Relaxed crystal structures

AgHg2GaS4 (I-42m), relaxed in vdW-DF-cx:
{"group": "I-42m", "cell": {"a": 5.797, "c": 11.153}, "sites": [["Ag", "2a", 0, 0, 0], ["Hg", "4d", 0, 0.5, 0.25], ["Ga", "2b", 0, 0, 0.5], ["S", "8i", 0.2335, 0.2335, 0.3859]]}

CdInAsS (R3m), relaxed in vdW-DF-cx:
{"group": "R3m", "cell": {"a": 4.235, "c": 20.65}, "sites": [["Cd", "3a", 0, 0, 0], ["In", "3a", 0, 0, 0.4979], ["As", "3a", 0, 0, 0.8735], ["S", "3a", 0, 0, 0.3748]]}

Cu2MgIn2S5 (Cm), relaxed in vdW-DF-cx:
{"group": "Cm", "cell": {"a": 20.458, "b": 3.947, "c": 5.498, "beta": 105.5}, "sites": [["Cu", "2a", 0, 0, 0], ["Cu", "2a", 0.1952, 0, 0.1994], ["Mg", "2a", 0.4038, 0, 0.4152], ["In", "2a", 0.5961, 0, 0.6063], ["In", "2a", 0.7973, 0, 0.8171], ["S", "2a", 0.098, 0, 0.3294], ["S", "2a", 0.2937, 0, 0.5309], ["S", "2a", 0.4985, 0, 0.7868], ["S", "2a", 0.6973, 0, 0.9877], ["S", "2a", 0.9046, 0, 0.1546]]}

Cu2MgIn2S5 (C2221), relaxed in vdW-DF-cx:
{"group": "C222_1", "cell": {"a": 5.555, "b": 27.785, "c": 5.537}, "sites": [["Cu", "4b", 0, 0.8513, 0.25], ["Cu", "4b", 0, 0.4504, 0.25], ["Mg", "4b", 0, 0.2501, 0.25], ["In", "4b", 0, 0.0493, 0.25], ["In", "4b", 0, 0.6478, 0.25], ["S", "8c", 0.7509, 0.0988, 0.969], ["S", "8c", 0.2369, 0.1978, 0.9875], ["S", "4a", 0.2812, 0, 0]]}

InS (Pnnm), relaxed in vdW-DF-cx:
{"group": "Pnnm", "cell": {"a": 4.275, "b": 10.805, "c": 3.96}, "sites": [["In", "4g", 0.1124, 0.1206, 0], ["S", "4g", -0.0003, 0.6495, 0]]}

CuZn2InS4 (I-42m), relaxed in vdW-DF-cx:
{"group": "I-42m", "cell": {"a": 5.439, "c": 10.926}, "sites": [["Cu", "2a", 0, 0, 0], ["Zn", "4d", 0, 0.5, 0.25], ["In", "2b", 0, 0, 0.5], ["S", "8i", 0.2348, 0.2348, 0.1287]]}
